Relaxed structures: P-3m1 La2O3(01-11) on P-3m1 Ge2Sb2Te5(0001)

4 cells of La2O3(01-11) on 7 of Ge2Sb2Te5(0001), with [1-213] along [1-100]; the film is strained by +2.7% and −2.7% in the plane and +0.6% along its normal. The learned potential PET-MAD placed the film on the substrate, for up to three pairs of terminations. DFT then relaxed up to 6 Å on each side of the interface, with the rest of the substrate held and the rest of the film rigid, and the same atoms of each slab alone.

The strained slab of P-3m1 La2O3(01-11) alone (56 La and 84 O atoms), relaxed in r2SCAN+rVV10:
140
Lattice="0 7.3495 0 -14.8514 -3.6748 0 0 0 33.6" pbc="T T F"
O -13.697 0.085 6.96
O -9.984 1.004 6.96
O -6.272 1.927 6.962
O -2.559 2.844 6.962
La -12.102 1.64 7.601
La -8.392 2.561 7.603
La -4.678 3.481 7.603
La -0.962 4.396 7.601
O -14.616 3.217 8.029
O -10.901 4.132 8.028
O -7.192 5.055 8.029
O -3.483 5.977 8.029
La -13.186 -1.972 8.123
La -9.472 -1.051 8.123
La -5.76 -0.131 8.124
La -2.049 0.787 8.124
O -11.606 -0.385 8.801
O -7.894 0.536 8.802
O -4.181 1.456 8.802
O -0.467 2.372 8.801
O -12.32 2.113 9.872
O -8.608 3.033 9.873
O -4.895 3.953 9.873
O -1.182 4.87 9.871
La -14.466 2.818 10.542
La -10.754 3.736 10.542
La -7.041 4.656 10.542
La -3.328 5.575 10.542
O -13.123 -2.226 10.726
O -9.41 -1.306 10.728
O -5.697 -0.385 10.728
O -1.984 0.532 10.726
La -11.784 0.049 11.086
La -8.072 0.968 11.087
La -4.359 1.887 11.087
La -0.646 2.806 11.086
O -13.92 0.711 11.781
O -10.207 1.63 11.781
O -6.494 2.549 11.781
O -2.781 3.468 11.781
O -14.635 3.29 12.881
O -10.922 4.209 12.881
O -7.21 5.128 12.881
O -3.497 6.046 12.881
La -13.065 -2.463 13.576
La -9.352 -1.545 13.576
La -5.639 -0.626 13.576
La -1.926 0.293 13.576
O -11.721 -0.169 13.822
O -8.008 0.749 13.822
O -4.295 1.668 13.822
O -0.582 2.587 13.822
La -14.093 1.204 14.064
La -10.38 2.123 14.064
La -6.667 3.042 14.064
La -2.954 3.96 14.064
O -12.522 2.8 14.759
O -8.809 3.719 14.759
O -5.097 4.638 14.759
O -1.384 5.556 14.759
O -13.221 -1.959 15.864
O -9.508 -1.04 15.864
O -5.795 -0.121 15.864
O -2.083 0.798 15.864
La -11.65 -0.363 16.558
La -7.938 0.556 16.558
La -4.225 1.475 16.558
La -0.512 2.393 16.558
O -14.019 1.013 16.805
O -10.306 1.931 16.805
O -6.594 2.85 16.805
O -2.881 3.769 16.805
La -12.679 3.305 17.047
La -8.966 4.224 17.047
La -5.253 5.142 17.047
La -1.54 6.061 17.047
O -14.821 -3.367 17.742
O -11.108 -2.448 17.742
O -7.395 -1.53 17.742
O -3.682 -0.611 17.742
O -11.807 0.142 18.846
O -8.094 1.061 18.846
O -4.381 1.979 18.846
O -0.668 2.898 18.846
La -13.949 0.819 19.541
La -10.236 1.738 19.541
La -6.524 2.657 19.541
La -2.811 3.575 19.541
O -12.605 3.113 19.787
O -8.892 4.032 19.787
O -5.179 4.951 19.787
O -1.467 5.87 19.787
La -11.265 -1.944 20.029
La -7.552 -1.025 20.029
La -3.839 -0.107 20.029
La -0.126 0.812 20.029
O -13.407 -1.266 20.725
O -9.694 -0.348 20.725
O -5.981 0.571 20.725
O -2.268 1.49 20.725
O -14.113 1.29 21.824
O -10.4 2.209 21.824
O -6.688 3.128 21.824
O -2.975 4.046 21.824
La -12.535 2.871 22.498
La -8.822 3.789 22.498
La -5.109 4.708 22.498
La -1.396 5.627 22.498
O -11.197 -2.198 22.87
O -7.484 -1.279 22.87
O -3.771 -0.361 22.87
O -0.059 0.558 22.87
La -13.574 -0.813 23.054
La -9.861 0.106 23.054
La -6.149 1.024 23.054
La -2.436 1.943 23.054
O -12.005 0.815 23.709
O -8.293 1.733 23.709
O -4.58 2.652 23.709
O -0.867 3.571 23.709
O -12.709 3.287 24.77
O -8.996 4.206 24.77
O -5.284 5.125 24.77
O -1.571 6.044 24.77
La -14.841 -3.399 25.438
La -11.128 -2.48 25.438
La -7.415 -1.561 25.438
La -3.703 -0.643 25.438
O -13.42 -1.221 25.542
O -9.707 -0.302 25.542
O -5.995 0.616 25.542
O -2.282 1.535 25.542
La -12.208 1.26 25.984
La -8.495 2.179 25.984
La -4.782 3.097 25.984
La -1.069 4.016 25.984
O -14.333 1.909 26.598
O -10.62 2.828 26.598
O -6.907 3.746 26.598
O -3.194 4.665 26.598
